Relaxed structures from a DFT study of PhSH adsorbed on Ru(0001), with a full layer of H in fcc hollows

They can include metastable forms and reference structures, such as a clean host or a free molecule. Learned potentials proposed many of the starting structures, and made any amorphous part.

A slab (C6H22Ru64S), relaxed in r2SCAN+rVV10 with the first 32 atoms held:
93
Lattice="10.788 0 0 -5.394 9.3427 0 0 0 28" pbc="T T F"
Ru 0 1.557 5
Ru 2.697 1.557 5
Ru 5.394 1.557 5
Ru 8.091 1.557 5
Ru -1.349 3.893 5
Ru 1.349 3.893 5
Ru 4.045 3.893 5
Ru 6.743 3.893 5
Ru -2.697 6.229 5
Ru 0 6.229 5
Ru 2.697 6.229 5
Ru 5.394 6.229 5
Ru -4.045 8.564 5
Ru -1.349 8.564 5
Ru 1.349 8.564 5
Ru 4.045 8.564 5
Ru 1.349 0.779 7.126
Ru 4.045 0.779 7.126
Ru 6.743 0.779 7.126
Ru 9.44 0.779 7.126
Ru 0 3.114 7.126
Ru 2.697 3.114 7.126
Ru 5.394 3.114 7.126
Ru 8.091 3.114 7.126
Ru -1.349 5.45 7.126
Ru 1.349 5.45 7.126
Ru 4.045 5.45 7.126
Ru 6.743 5.45 7.126
Ru -2.697 7.786 7.126
Ru 0 7.786 7.126
Ru 2.697 7.786 7.126
Ru 5.394 7.786 7.126
Ru 0.005 1.554 9.234
Ru 2.701 1.554 9.228
Ru 5.399 1.554 9.233
Ru 8.098 1.554 9.227
Ru -1.341 3.89 9.231
Ru 1.352 3.89 9.232
Ru 4.051 3.89 9.231
Ru 6.747 3.89 9.231
Ru -2.692 6.225 9.232
Ru 0.005 6.229 9.241
Ru 2.702 6.225 9.232
Ru 5.4 6.227 9.23
Ru -4.04 8.562 9.229
Ru -1.343 8.561 9.235
Ru 1.353 8.561 9.236
Ru 4.05 8.561 9.23
Ru 1.357 0.774 11.337
Ru 4.053 0.777 11.337
Ru 6.751 0.777 11.335
Ru 9.446 0.775 11.337
Ru 0.008 3.111 11.337
Ru 2.704 3.108 11.334
Ru 5.402 3.112 11.337
Ru 8.097 3.107 11.335
Ru -1.341 5.444 11.338
Ru 1.356 5.447 11.339
Ru 4.052 5.445 11.336
Ru 6.75 5.445 11.337
Ru -2.691 7.781 11.339
Ru 0.009 7.781 11.347
Ru 2.706 7.782 11.338
Ru 5.401 7.781 11.335
H 0.01 0.001 12.374
H 5.403 0.045 12.36
H 1.367 2.323 12.368
H 4.053 2.329 12.374
H 6.756 2.331 12.374
H 9.441 2.323 12.367
H 0.011 4.673 12.359
H 2.721 4.658 12.365
H 5.404 4.668 12.374
H 8.087 4.655 12.365
H -4.032 7.001 12.377
H -1.37 6.989 12.359
H 1.388 6.993 12.363
H 4.054 6.999 12.375
H -2.681 9.332 12.379
H 2.701 9.332 12.377
H -1.369 7.938 14.78
S -0.043 7.795 14.938
H 8.79 3.291 15.042
C -1.184 5.268 15.014
C 1.229 5.415 15.036
H -2.156 5.746 14.982
C -0.021 6.041 15.01
H 2.134 6.013 15.014
H 0.217 2.177 15.103
C 0.151 3.258 15.085
H 2.281 3.554 15.087
C -1.09 3.883 15.053
C 1.308 4.031 15.079

A slab (C6H22Ru64S), relaxed in r2SCAN+rVV10 with the first 32 atoms held:
93
Lattice="10.788 0 0 -5.394 9.3427 0 0 0 28" pbc="T T F"
Ru 0 1.557 5
Ru 2.697 1.557 5
Ru 5.394 1.557 5
Ru 8.091 1.557 5
Ru -1.349 3.893 5
Ru 1.349 3.893 5
Ru 4.045 3.893 5
Ru 6.743 3.893 5
Ru -2.697 6.229 5
Ru 0 6.229 5
Ru 2.697 6.229 5
Ru 5.394 6.229 5
Ru -4.045 8.564 5
Ru -1.349 8.564 5
Ru 1.349 8.564 5
Ru 4.045 8.564 5
Ru 1.349 0.779 7.126
Ru 4.045 0.779 7.126
Ru 6.743 0.779 7.126
Ru 9.44 0.779 7.126
Ru 0 3.114 7.126
Ru 2.697 3.114 7.126
Ru 5.394 3.114 7.126
Ru 8.091 3.114 7.126
Ru -1.349 5.45 7.126
Ru 1.349 5.45 7.126
Ru 4.045 5.45 7.126
Ru 6.743 5.45 7.126
Ru -2.697 7.786 7.126
Ru 0 7.786 7.126
Ru 2.697 7.786 7.126
Ru 5.394 7.786 7.126
Ru 0.005 1.553 9.229
Ru 2.701 1.555 9.235
Ru 5.399 1.554 9.23
Ru 8.097 1.554 9.232
Ru -1.343 3.889 9.23
Ru 1.355 3.89 9.229
Ru 4.05 3.89 9.23
Ru 6.748 3.89 9.232
Ru -2.692 6.226 9.231
Ru 0.004 6.225 9.235
Ru 2.702 6.228 9.236
Ru 5.399 6.226 9.232
Ru -4.04 8.562 9.23
Ru -1.343 8.563 9.23
Ru 1.356 8.561 9.236
Ru 4.05 8.561 9.236
Ru 1.355 0.774 11.337
Ru 4.055 0.773 11.337
Ru 6.75 0.775 11.339
Ru 9.449 0.775 11.338
Ru 0.007 3.109 11.335
Ru 2.704 3.111 11.338
Ru 5.4 3.109 11.335
Ru 8.1 3.111 11.338
Ru -1.342 5.446 11.335
Ru 1.357 5.444 11.335
Ru 4.053 5.446 11.339
Ru 6.752 5.445 11.337
Ru -2.69 7.782 11.334
Ru 0.007 7.782 11.336
Ru 2.703 7.782 11.347
Ru 5.404 7.782 11.338
H 5.41 0.002 12.373
H 8.099 0.029 12.366
H -1.336 2.335 12.376
H 1.358 2.334 12.375
H 4.054 2.328 12.374
H 6.754 2.33 12.373
H 0.009 4.654 12.354
H 2.713 4.673 12.378
H 5.404 4.667 12.373
H 8.091 4.659 12.372
H -4.032 7 12.376
H -1.34 7 12.357
H 1.333 6.987 12.351
H 4.087 6.985 12.364
H -2.682 9.338 12.374
H 5.396 9.331 12.379
H 3.21 6.477 14.811
H 1.505 4.898 15.021
S 2.571 7.641 15.013
H -0.816 4.084 15.084
C -0.625 5.151 15.11
C 0.687 5.607 15.07
C 0.945 6.979 15.083
C -0.119 7.884 15.131
H 0.077 8.95 15.125
H -2.705 5.687 15.186
C -1.685 6.049 15.166
C -1.425 7.415 15.18
H -2.243 8.125 15.209

A slab (C6H22Ru64S), relaxed in r2SCAN+rVV10 with the first 32 atoms held:
93
Lattice="10.788 0 0 -5.394 9.3427 0 0 0 28" pbc="T T F"
Ru 0 1.557 5
Ru 2.697 1.557 5
Ru 5.394 1.557 5
Ru 8.091 1.557 5
Ru -1.349 3.893 5
Ru 1.349 3.893 5
Ru 4.045 3.893 5
Ru 6.743 3.893 5
Ru -2.697 6.229 5
Ru 0 6.229 5
Ru 2.697 6.229 5
Ru 5.394 6.229 5
Ru -4.045 8.564 5
Ru -1.349 8.564 5
Ru 1.349 8.564 5
Ru 4.045 8.564 5
Ru 1.349 0.779 7.126
Ru 4.045 0.779 7.126
Ru 6.743 0.779 7.126
Ru 9.44 0.779 7.126
Ru 0 3.114 7.126
Ru 2.697 3.114 7.126
Ru 5.394 3.114 7.126
Ru 8.091 3.114 7.126
Ru -1.349 5.45 7.126
Ru 1.349 5.45 7.126
Ru 4.045 5.45 7.126
Ru 6.743 5.45 7.126
Ru -2.697 7.786 7.126
Ru 0 7.786 7.126
Ru 2.697 7.786 7.126
Ru 5.394 7.786 7.126
Ru 0.005 1.555 9.236
Ru 2.702 1.554 9.232
Ru 5.399 1.554 9.232
Ru 8.097 1.554 9.232
Ru -1.342 3.889 9.236
Ru 1.352 3.887 9.235
Ru 4.05 3.891 9.23
Ru 6.748 3.89 9.231
Ru -2.693 6.225 9.229
Ru 0.006 6.227 9.234
Ru 2.703 6.225 9.229
Ru 5.399 6.226 9.235
Ru -4.042 8.563 9.229
Ru -1.344 8.561 9.231
Ru 1.354 8.562 9.232
Ru 4.051 8.561 9.23
Ru 1.357 0.773 11.338
Ru 4.054 0.774 11.338
Ru 6.749 0.772 11.337
Ru 9.447 0.772 11.34
Ru 0.009 3.112 11.348
Ru 2.705 3.109 11.338
Ru 5.401 3.111 11.335
Ru 8.098 3.109 11.339
Ru -1.343 5.445 11.335
Ru 1.358 5.448 11.333
Ru 4.052 5.444 11.336
Ru 6.751 5.446 11.337
Ru -2.69 7.782 11.336
Ru 0.009 7.781 11.335
Ru 2.705 7.781 11.335
Ru 5.401 7.782 11.338
H 0.007 4.697 12.349
H 0.008 0.002 12.378
H 5.405 0.004 12.373
H 1.389 2.317 12.367
H 4.054 2.329 12.374
H 6.753 2.331 12.373
H 9.42 2.309 12.367
H -2.681 4.659 12.38
H 2.707 4.656 12.368
H 5.404 4.668 12.374
H -4.034 7.002 12.375
H -1.352 7.006 12.358
H 1.358 6.997 12.359
H 4.058 6.997 12.372
H -2.683 9.333 12.375
H 2.706 9.337 12.374
H -1.29 3.528 14.777
S 0.023 3.352 15.001
H -1.556 5.835 15.007
H 2.556 4.59 15.124
C 0.453 5.056 15.074
C 1.812 5.379 15.131
C -0.501 6.076 15.063
C -0.094 7.402 15.113
H -0.842 8.187 15.09
C 2.205 6.709 15.191
H 3.261 6.949 15.228
C 1.257 7.726 15.18
H 1.568 8.763 15.209

A slab (C6H22Ru64S), relaxed in r2SCAN+rVV10 with the first 32 atoms held:
93
Lattice="10.788 0 0 -5.394 9.3427 0 0 0 28" pbc="T T F"
Ru 0 1.557 5
Ru 2.697 1.557 5
Ru 5.394 1.557 5
Ru 8.091 1.557 5
Ru -1.349 3.893 5
Ru 1.349 3.893 5
Ru 4.045 3.893 5
Ru 6.743 3.893 5
Ru -2.697 6.229 5
Ru 0 6.229 5
Ru 2.697 6.229 5
Ru 5.394 6.229 5
Ru -4.045 8.564 5
Ru -1.349 8.564 5
Ru 1.349 8.564 5
Ru 4.045 8.564 5
Ru 1.349 0.779 7.126
Ru 4.045 0.779 7.126
Ru 6.743 0.779 7.126
Ru 9.44 0.779 7.126
Ru 0 3.114 7.126
Ru 2.697 3.114 7.126
Ru 5.394 3.114 7.126
Ru 8.091 3.114 7.126
Ru -1.349 5.45 7.126
Ru 1.349 5.45 7.126
Ru 4.045 5.45 7.126
Ru 6.743 5.45 7.126
Ru -2.697 7.786 7.126
Ru 0 7.786 7.126
Ru 2.697 7.786 7.126
Ru 5.394 7.786 7.126
Ru 0.006 1.554 9.233
Ru 2.702 1.555 9.236
Ru 5.399 1.554 9.231
Ru 8.096 1.554 9.232
Ru -1.343 3.89 9.231
Ru 1.355 3.889 9.236
Ru 4.049 3.888 9.234
Ru 6.747 3.891 9.229
Ru -2.692 6.226 9.235
Ru 0.004 6.226 9.229
Ru 2.703 6.227 9.234
Ru 5.4 6.225 9.23
Ru -4.04 8.561 9.231
Ru -1.345 8.563 9.229
Ru 1.353 8.561 9.231
Ru 4.051 8.562 9.232
Ru 1.355 0.774 11.341
Ru 4.053 0.772 11.338
Ru 6.751 0.774 11.338
Ru 9.446 0.773 11.338
Ru 0.008 3.109 11.339
Ru 2.703 3.113 11.346
Ru 5.402 3.11 11.338
Ru 8.099 3.112 11.335
Ru -1.339 5.446 11.337
Ru 1.354 5.444 11.336
Ru 4.053 5.448 11.333
Ru 6.75 5.445 11.335
Ru -2.691 7.781 11.338
Ru 0.007 7.782 11.336
Ru 2.705 7.781 11.335
Ru 5.402 7.782 11.335
H 2.708 0.002 12.379
H 8.1 0.005 12.373
H -1.34 2.33 12.373
H 1.334 2.314 12.371
H 4.083 2.315 12.362
H 6.749 2.33 12.375
H -2.686 4.668 12.374
H 0.015 4.662 12.378
H 2.702 4.696 12.352
H 5.403 4.653 12.368
H -4.032 6.996 12.371
H -1.336 7.002 12.375
H 1.345 7.005 12.36
H 4.053 6.998 12.358
H -5.385 9.339 12.375
H 0.013 9.334 12.376
H 4.219 2.945 14.873
S 2.969 3.402 15.049
H 5.516 4.879 15.093
C 3.373 5.113 15.088
C 4.69 5.58 15.106
H 1.292 5.668 15.059
C 2.315 6.026 15.093
C 4.938 6.946 15.14
H 5.963 7.298 15.144
C 2.577 7.388 15.126
H 1.75 8.088 15.118
C 3.887 7.856 15.15
H 4.088 8.92 15.162

A slab (C6H22Ru64S), relaxed in rev-vdW-DF2 with the first 32 atoms held:
93
Lattice="10.8452 0 0 -5.4226 9.3922 0 0 0 28.1484" pbc="T T F"
Ru 0 1.565 5.027
Ru 2.711 1.565 5.027
Ru 5.423 1.565 5.027
Ru 8.134 1.565 5.027
Ru -1.356 3.914 5.027
Ru 1.356 3.914 5.027
Ru 4.066 3.914 5.027
Ru 6.779 3.914 5.027
Ru -2.711 6.262 5.027
Ru 0 6.262 5.027
Ru 2.711 6.262 5.027
Ru 5.423 6.262 5.027
Ru -4.066 8.609 5.027
Ru -1.356 8.609 5.027
Ru 1.356 8.609 5.027
Ru 4.066 8.609 5.027
Ru 1.356 0.783 7.164
Ru 4.066 0.783 7.164
Ru 6.779 0.783 7.164
Ru 9.49 0.783 7.164
Ru 0 3.131 7.164
Ru 2.711 3.131 7.164
Ru 5.423 3.131 7.164
Ru 8.134 3.131 7.164
Ru -1.356 5.479 7.164
Ru 1.356 5.479 7.164
Ru 4.066 5.479 7.164
Ru 6.779 5.479 7.164
Ru -2.711 7.827 7.164
Ru 0 7.827 7.164
Ru 2.711 7.827 7.164
Ru 5.423 7.827 7.164
Ru 0.005 1.562 9.282
Ru 2.716 1.562 9.277
Ru 5.428 1.562 9.281
Ru 8.14 1.562 9.277
Ru -1.349 3.91 9.278
Ru 1.359 3.91 9.279
Ru 4.072 3.911 9.279
Ru 6.783 3.911 9.28
Ru -2.706 6.258 9.281
Ru 0.006 6.261 9.288
Ru 2.717 6.258 9.28
Ru 5.428 6.26 9.279
Ru -4.061 8.607 9.278
Ru -1.35 8.606 9.284
Ru 1.36 8.606 9.284
Ru 4.072 8.607 9.279
Ru 1.363 0.779 11.396
Ru 4.074 0.781 11.396
Ru 6.786 0.781 11.395
Ru 9.495 0.779 11.396
Ru 0.008 3.128 11.395
Ru 2.718 3.125 11.392
Ru 5.43 3.128 11.396
Ru 8.14 3.125 11.393
Ru -1.348 5.473 11.396
Ru 1.363 5.475 11.396
Ru 4.073 5.474 11.395
Ru 6.786 5.474 11.396
Ru -2.706 7.822 11.397
Ru 0.008 7.822 11.407
Ru 2.72 7.823 11.396
Ru 5.43 7.823 11.394
H 0.009 0.001 12.442
H 5.431 0.041 12.431
H 1.37 2.338 12.437
H 4.074 2.343 12.442
H 6.791 2.344 12.442
H 9.493 2.339 12.436
H 0.011 4.698 12.432
H 2.731 4.685 12.433
H 5.431 4.693 12.442
H 8.134 4.682 12.435
H -4.055 7.038 12.444
H -1.375 7.024 12.429
H 1.393 7.029 12.432
H 4.074 7.036 12.443
H -2.696 9.383 12.446
H 2.714 9.382 12.444
H -1.361 7.92 14.89
S -0.015 7.803 15
C -1.116 5.246 15.126
C 1.304 5.438 15.136
H -2.105 5.707 15.091
C 0.037 6.043 15.107
H 2.205 6.055 15.104
H 8.946 3.244 15.187
C 0.262 3.254 15.22
H 2.398 3.588 15.211
C -0.996 3.858 15.185
C 1.408 4.05 15.199
H 0.347 2.167 15.254

A slab (C6H22Ru64S), relaxed in vdW-DF2 with the first 32 atoms held:
93
Lattice="11.1785 0 0 -5.5893 9.6809 0 0 0 29.0136" pbc="T T F"
Ru 0 1.613 5.181
Ru 2.795 1.613 5.181
Ru 5.589 1.613 5.181
Ru 8.384 1.613 5.181
Ru -1.398 4.034 5.181
Ru 1.398 4.034 5.181
Ru 4.191 4.034 5.181
Ru 6.987 4.034 5.181
Ru -2.795 6.455 5.181
Ru 0 6.455 5.181
Ru 2.795 6.455 5.181
Ru 5.589 6.455 5.181
Ru -4.191 8.874 5.181
Ru -1.398 8.874 5.181
Ru 1.398 8.874 5.181
Ru 4.191 8.874 5.181
Ru 1.398 0.807 7.384
Ru 4.191 0.807 7.384
Ru 6.987 0.807 7.384
Ru 9.782 0.807 7.384
Ru 0 3.227 7.384
Ru 2.795 3.227 7.384
Ru 5.589 3.227 7.384
Ru 8.384 3.227 7.384
Ru -1.398 5.647 7.384
Ru 1.398 5.647 7.384
Ru 4.191 5.647 7.384
Ru 6.987 5.647 7.384
Ru -2.795 8.068 7.384
Ru 0 8.068 7.384
Ru 2.795 8.068 7.384
Ru 5.589 8.068 7.384
Ru 0.006 1.61 9.567
Ru 2.8 1.61 9.564
Ru 5.595 1.61 9.567
Ru 8.39 1.61 9.564
Ru -1.391 4.03 9.564
Ru 1.402 4.03 9.565
Ru 4.198 4.031 9.565
Ru 6.992 4.031 9.566
Ru -2.79 6.45 9.566
Ru 0.006 6.452 9.57
Ru 2.801 6.451 9.565
Ru 5.595 6.452 9.565
Ru -4.186 8.871 9.564
Ru -1.392 8.871 9.568
Ru 1.403 8.871 9.568
Ru 4.198 8.871 9.565
Ru 1.405 0.803 11.748
Ru 4.199 0.804 11.748
Ru 6.994 0.804 11.747
Ru 9.786 0.803 11.748
Ru 0.007 3.224 11.743
Ru 2.802 3.221 11.745
Ru 5.596 3.224 11.747
Ru 8.39 3.221 11.745
Ru -1.391 5.642 11.744
Ru 1.404 5.644 11.745
Ru 4.197 5.643 11.747
Ru 6.994 5.643 11.748
Ru -2.789 8.063 11.748
Ru 2.802 8.063 11.748
Ru 5.596 8.064 11.746
Ru 0.008 8.063 11.751
H 0.006 0.001 12.771
H 5.595 0.022 12.763
H 1.408 2.412 12.765
H 4.197 2.417 12.772
H 6.995 2.418 12.771
H 9.782 2.413 12.766
H 0.007 4.844 12.756
H 2.807 4.833 12.764
H 5.595 4.838 12.771
H 8.385 4.832 12.767
H -1.409 7.249 12.76
H -4.183 7.256 12.773
H 1.421 7.251 12.762
H 4.197 7.255 12.772
H -2.785 9.673 12.775
H 2.798 9.674 12.773
H -1.373 8.044 15.51
H 0.351 2.26 15.729
H -1.896 3.329 15.688
C 0.261 3.339 15.723
H 2.391 3.687 15.726
C -1.002 3.941 15.702
C 1.408 4.142 15.724
C -1.125 5.334 15.683
C 1.298 5.535 15.701
H -2.109 5.788 15.664
C 0.027 6.139 15.687
H 2.191 6.149 15.688
S -0.036 7.928 15.658
